Relaxed structures from a DFT study of CCO adsorbed on Ni(111)

They can include metastable forms and reference structures, such as a clean host or a free molecule. Learned potentials proposed many of the starting structures, and made any amorphous part.

A slab (C2Ni64O, net moment 39.3 μB), relaxed in rev-vdW-DF2 with the first 32 atoms held:
67
Lattice="9.8909 0 0 -4.9455 8.5658 0 0 0 22.5" pbc="T T F"
Ni 0 0 6
Ni 2.473 0 6
Ni 4.946 0 6
Ni 7.418 0 6
Ni -1.236 2.141 6
Ni 1.236 2.141 6
Ni 3.709 2.141 6
Ni 6.182 2.141 6
Ni -2.473 4.283 6
Ni 0 4.283 6
Ni 2.473 4.283 6
Ni 4.946 4.283 6
Ni -3.709 6.424 6
Ni -1.236 6.424 6
Ni 1.236 6.424 6
Ni 3.709 6.424 6
Ni 0 1.428 8.019
Ni 2.473 1.428 8.019
Ni 4.946 1.428 8.019
Ni 7.418 1.428 8.019
Ni -1.236 3.569 8.019
Ni 1.236 3.569 8.019
Ni 3.709 3.569 8.019
Ni 6.182 3.569 8.019
Ni -2.473 5.71 8.019
Ni 0 5.71 8.019
Ni 2.473 5.71 8.019
Ni 4.946 5.71 8.019
Ni -3.709 7.852 8.019
Ni -1.236 7.852 8.019
Ni 1.236 7.852 8.019
Ni 3.709 7.852 8.019
Ni 1.239 0.712 10.031
Ni 3.715 0.711 10.032
Ni 6.19 0.713 10.031
Ni 8.66 0.719 10.039
Ni 0.004 2.853 10.036
Ni 2.476 2.854 10.031
Ni 4.952 2.854 10.031
Ni 7.426 2.854 10.036
Ni -1.232 4.991 10.036
Ni 1.234 4.989 10.039
Ni 3.714 4.994 10.027
Ni 6.193 4.99 10.04
Ni -2.468 7.133 10.031
Ni 0.005 7.132 10.031
Ni 2.477 7.136 10.028
Ni 4.95 7.136 10.027
Ni 1.27 2.122 12.03
Ni 3.715 2.136 12.028
Ni 6.16 2.124 12.029
Ni 2.489 4.282 12.024
Ni 4.942 4.284 12.024
Ni 1.25 6.426 12.024
Ni 3.714 6.421 12.029
Ni 6.179 6.427 12.024
Ni -1.232 6.452 12.029
Ni -4.937 8.552 12.024
Ni -2.465 8.563 12.028
Ni 0.006 8.562 12.029
Ni 2.478 8.553 12.024
Ni 8.66 2.097 12.092
Ni 0.041 4.301 12.092
Ni 7.39 4.299 12.094
C -1.224 3.562 13.285
C -1.205 3.55 14.612
O -1.19 3.541 15.779

A slab (C2Ni64O, net moment 39.3 μB), relaxed in rev-vdW-DF2 with the first 32 atoms held:
67
Lattice="9.8909 0 0 -4.9455 8.5658 0 0 0 22.5" pbc="T T F"
Ni 0 0 6
Ni 2.473 0 6
Ni 4.946 0 6
Ni 7.418 0 6
Ni -1.236 2.141 6
Ni 1.236 2.141 6
Ni 3.709 2.141 6
Ni 6.182 2.141 6
Ni -2.473 4.283 6
Ni 0 4.283 6
Ni 2.473 4.283 6
Ni 4.946 4.283 6
Ni -3.709 6.424 6
Ni -1.236 6.424 6
Ni 1.236 6.424 6
Ni 3.709 6.424 6
Ni 0 1.428 8.019
Ni 2.473 1.428 8.019
Ni 4.946 1.428 8.019
Ni 7.418 1.428 8.019
Ni -1.236 3.569 8.019
Ni 1.236 3.569 8.019
Ni 3.709 3.569 8.019
Ni 6.182 3.569 8.019
Ni -2.473 5.71 8.019
Ni 0 5.71 8.019
Ni 2.473 5.71 8.019
Ni 4.946 5.71 8.019
Ni -3.709 7.852 8.019
Ni -1.236 7.852 8.019
Ni 1.236 7.852 8.019
Ni 3.709 7.852 8.019
Ni 1.241 0.712 10.028
Ni 3.714 0.712 10.028
Ni 6.186 0.709 10.031
Ni 8.66 0.708 10.031
Ni 0.008 2.854 10.031
Ni 2.479 2.861 10.04
Ni 4.949 2.853 10.031
Ni 7.424 2.852 10.032
Ni -1.229 4.996 10.031
Ni 1.244 4.996 10.036
Ni 3.713 4.995 10.037
Ni 6.185 4.995 10.031
Ni -2.468 7.136 10.028
Ni 0.012 7.132 10.04
Ni 2.477 7.132 10.036
Ni 4.944 7.131 10.039
Ni 0.014 0.003 12.024
Ni 4.943 0.003 12.024
Ni 7.423 0.028 12.029
Ni -1.23 2.138 12.029
Ni 1.242 2.129 12.025
Ni 3.718 2.129 12.025
Ni 6.189 2.139 12.028
Ni -2.466 4.278 12.028
Ni -0.021 4.266 12.029
Ni 4.98 4.264 12.03
Ni -3.693 6.424 12.024
Ni -1.239 6.426 12.024
Ni -2.468 8.563 12.029
Ni 2.478 4.24 12.094
Ni 1.208 6.441 12.094
Ni 3.751 6.443 12.091
C 2.486 5.705 13.285
C 2.512 5.716 14.612
O 2.532 5.728 15.779

A slab (C2Ni64O, net moment 39.5 μB), relaxed in rev-vdW-DF2 with the first 32 atoms held:
67
Lattice="9.8909 0 0 -4.9455 8.5658 0 0 0 22.5" pbc="T T F"
Ni 0 0 6
Ni 2.473 0 6
Ni 4.946 0 6
Ni 7.418 0 6
Ni -1.236 2.141 6
Ni 1.236 2.141 6
Ni 3.709 2.141 6
Ni 6.182 2.141 6
Ni -2.473 4.283 6
Ni 0 4.283 6
Ni 2.473 4.283 6
Ni 4.946 4.283 6
Ni -3.709 6.424 6
Ni -1.236 6.424 6
Ni 1.236 6.424 6
Ni 3.709 6.424 6
Ni 0 1.428 8.019
Ni 2.473 1.428 8.019
Ni 4.946 1.428 8.019
Ni 7.418 1.428 8.019
Ni -1.236 3.569 8.019
Ni 1.236 3.569 8.019
Ni 3.709 3.569 8.019
Ni 6.182 3.569 8.019
Ni -2.473 5.71 8.019
Ni 0 5.71 8.019
Ni 2.473 5.71 8.019
Ni 4.946 5.71 8.019
Ni -3.709 7.852 8.019
Ni -1.236 7.852 8.019
Ni 1.236 7.852 8.019
Ni 3.709 7.852 8.019
Ni 1.241 0.716 10.029
Ni 3.714 0.711 10.031
Ni 6.187 0.709 10.03
Ni 8.66 0.711 10.031
Ni 0.005 2.861 10.039
Ni 2.479 2.86 10.039
Ni 4.95 2.853 10.029
Ni 7.425 2.853 10.03
Ni -1.226 4.991 10.039
Ni 1.241 4.994 10.021
Ni 3.708 4.989 10.039
Ni 6.187 4.994 10.031
Ni -2.465 7.134 10.028
Ni 0.011 7.132 10.039
Ni 2.471 7.131 10.039
Ni 4.946 7.133 10.028
Ni 4.949 0.006 12.027
Ni 7.427 0.005 12.026
Ni 1.244 2.11 12.023
Ni 3.725 2.131 12.027
Ni 6.189 2.137 12.031
Ni 8.654 2.131 12.027
Ni 4.963 4.274 12.027
Ni 7.414 4.277 12.027
Ni -3.703 6.422 12.027
Ni -1.257 6.436 12.024
Ni 3.741 6.434 12.023
Ni -4.939 8.562 12.027
Ni -2.468 8.562 12.027
Ni -0.026 4.26 12.098
Ni 2.515 4.259 12.099
Ni 1.243 6.458 12.097
C 1.242 4.995 13.294
C 1.238 5 14.622
O 1.237 5.004 15.789

A slab (C2Ni64O, net moment 39.5 μB), relaxed in rev-vdW-DF2 with the first 32 atoms held:
67
Lattice="9.8909 0 0 -4.9455 8.5658 0 0 0 22.5" pbc="T T F"
Ni 0 0 6
Ni 2.473 0 6
Ni 4.946 0 6
Ni 7.418 0 6
Ni -1.236 2.141 6
Ni 1.236 2.141 6
Ni 3.709 2.141 6
Ni 6.182 2.141 6
Ni -2.473 4.283 6
Ni 0 4.283 6
Ni 2.473 4.283 6
Ni 4.946 4.283 6
Ni -3.709 6.424 6
Ni -1.236 6.424 6
Ni 1.236 6.424 6
Ni 3.709 6.424 6
Ni 0 1.428 8.019
Ni 2.473 1.428 8.019
Ni 4.946 1.428 8.019
Ni 7.418 1.428 8.019
Ni -1.236 3.569 8.019
Ni 1.236 3.569 8.019
Ni 3.709 3.569 8.019
Ni 6.182 3.569 8.019
Ni -2.473 5.71 8.019
Ni 0 5.71 8.019
Ni 2.473 5.71 8.019
Ni 4.946 5.71 8.019
Ni -3.709 7.852 8.019
Ni -1.236 7.852 8.019
Ni 1.236 7.852 8.019
Ni 3.709 7.852 8.019
Ni 1.244 0.709 10.028
Ni 3.72 0.708 10.039
Ni 6.18 0.707 10.039
Ni 8.655 0.709 10.029
Ni 0.005 2.857 10.028
Ni 2.477 2.852 10.031
Ni 4.951 2.85 10.03
Ni 7.424 2.852 10.031
Ni -1.231 5.002 10.039
Ni 1.242 5.002 10.039
Ni 3.714 4.994 10.029
Ni 6.189 4.995 10.03
Ni -2.462 7.132 10.039
Ni 0.004 7.136 10.021
Ni 2.471 7.131 10.039
Ni 4.951 7.136 10.031
Ni 2.453 0.012 12.024
Ni 7.45 0.009 12.023
Ni -1.23 2.138 12.027
Ni 1.241 2.138 12.027
Ni 3.713 2.148 12.027
Ni 6.191 2.147 12.027
Ni 0.008 4.251 12.023
Ni 2.489 4.272 12.027
Ni 4.953 4.279 12.031
Ni 7.418 4.272 12.027
Ni 3.726 6.416 12.027
Ni 6.178 6.418 12.027
Ni -4.94 8.563 12.027
Ni 4.953 0.034 12.097
Ni -1.262 6.401 12.098
Ni 1.278 6.4 12.099
C 0.005 7.136 13.293
C -0.002 7.142 14.621
O -0.005 7.146 15.788
